Relaxed structures: SrBi2S4

In SrBi2S4, every Sr atom was replaced by Ba or Pb. Each began in the structure of SrBi2S4, and the atoms and the lattice relaxed within its symmetry.

BaBi2S4 (R-3m), held on the lattice of SrBi2S4, relaxed in r2SCAN+rVV10 (our DFT code):
{"group": "R-3m", "cell": {"a": 4.091, "c": 38.413}, "sites": [["Ba", "3a", 0, 0, 0], ["Bi", "6c", 0, 0, 0.4321], ["S", "6c", 0, 0, 0.1344], ["S", "6c", 0, 0, 0.2824]]}

BaBi2S4 (R-3m), held on the lattice of SrBi2S4, relaxed in rVV10 (our DFT code):
{"group": "R-3m", "cell": {"a": 4.151, "c": 38.21}, "sites": [["Ba", "3a", 0, 0, 0], ["Bi", "6c", 0, 0, 0.4329], ["S", "6c", 0, 0, 0.136], ["S", "6c", 0, 0, 0.2826]]}

BaBi2S4 (R-3m), held on the lattice of SrBi2S4, relaxed in LDA (VASP):
{"group": "R-3m", "cell": {"a": 4.045, "c": 37.235}, "sites": [["Ba", "3a", 0, 0, 0], ["Bi", "6c", 0, 0, 0.4333], ["S", "6c", 0, 0, 0.1375], ["S", "6c", 0, 0, 0.282]]}

BaBi2S4 (R-3m), held on the lattice of SrBi2S4, relaxed in r2SCAN+rVV10+SOC (our DFT code):
{"group": "R-3m", "cell": {"a": 4.096, "c": 38.285}, "sites": [["Ba", "3a", 0, 0, 0], ["Bi", "6c", 0, 0, 0.4325], ["S", "6c", 0, 0, 0.1352], ["S", "6c", 0, 0, 0.2824]]}
